Relaxed point defects in TiWN2 (P63/mmc)

Each is one defect in a periodic cell, named by the atoms that it adds and removes. Nearby atoms may have rearranged, and its site needn't be the most stable one. Unless it was free, the lattice is the bulk crystal's, which may come from another functional.

O in place of one N atom (N47OTi24W24), relaxed in r2SCAN:
96
Lattice="-8.5543 -4.9388 0 8.5543 -4.9388 0 0 0 11.2178" pbc="T T T"
Ti -4.264 -7.407 0
Ti 4.264 -7.407 0
Ti -2.846 -4.951 0
Ti 0 -4.96 0
Ti 2.846 -4.951 0
Ti -5.721 -4.928 0
Ti 5.721 -4.928 0
Ti -1.418 -2.459 0
Ti 1.418 -2.459 0
N -2.839 -8.226 1.448
O 0 -8.231 1.38
N 2.839 -8.226 1.448
N -7.14 -5.754 1.448
N -4.284 -5.758 1.447
N -1.424 -5.775 1.448
N 1.424 -5.775 1.448
N 4.284 -5.758 1.447
N 7.14 -5.754 1.448
N -2.851 -3.293 1.445
N 0 -3.3 1.447
N 2.851 -3.293 1.445
W -1.444 -7.398 2.824
W 1.444 -7.398 2.824
W -5.71 -4.935 2.808
W -2.855 -4.938 2.805
W 0 -4.947 2.808
W 2.855 -4.938 2.805
W 5.71 -4.935 2.808
W -4.274 -2.467 2.805
W -1.425 -2.473 2.805
W 1.425 -2.473 2.805
W 4.274 -2.467 2.805
W 0 -0.021 2.824
N -2.855 -8.225 4.172
N 0 -8.231 4.157
N 2.855 -8.225 4.172
N -4.282 -5.759 4.165
N -1.433 -5.762 4.172
N 1.433 -5.762 4.172
N 4.282 -5.759 4.165
N -2.851 -3.293 4.164
N 0 -3.298 4.165
N 2.851 -3.293 4.164
N -1.422 -0.829 4.172
N 1.422 -0.829 4.172
Ti 0 -9.874 5.608
Ti -4.277 -7.403 5.609
Ti -1.422 -7.41 5.608
Ti 1.422 -7.41 5.608
Ti 4.277 -7.403 5.609
Ti -5.7 -4.94 5.611
Ti -2.855 -4.942 5.609
Ti 0 -4.936 5.611
Ti 2.855 -4.942 5.609
Ti 5.7 -4.94 5.611
Ti -1.421 -2.471 5.609
Ti 1.421 -2.471 5.609
N -2.852 -6.585 7.055
N 0 -6.586 7.055
N 2.852 -6.585 7.055
N -7.129 -4.115 7.055
N -4.277 -4.116 7.055
N -1.426 -4.116 7.055
N 1.426 -4.116 7.055
N 4.277 -4.116 7.055
N 7.129 -4.115 7.055
N -2.851 -1.646 7.055
N 0 -1.647 7.055
N 2.851 -1.646 7.055
W -1.425 -7.409 8.411
W 1.425 -7.409 8.411
W -5.702 -4.939 8.414
W -2.852 -4.937 8.413
W 0 -4.938 8.414
W 2.852 -4.937 8.413
W 5.702 -4.939 8.414
W -4.276 -2.47 8.413
W -1.427 -2.47 8.413
W 1.427 -2.47 8.413
W 4.276 -2.47 8.413
W 0 0.001 8.411
N -2.854 -6.584 9.765
N 0 -6.584 9.772
N 2.854 -6.584 9.765
N -7.128 -4.116 9.772
N -4.278 -4.116 9.773
N -1.425 -4.116 9.773
N 1.425 -4.116 9.773
N 4.278 -4.116 9.773
N 7.128 -4.116 9.772
N -2.852 -1.646 9.773
N 0 -1.649 9.765
N 2.852 -1.646 9.773
Ti -1.474 -7.38 11.197
Ti 1.474 -7.38 11.197
Ti 0 -0.056 11.197
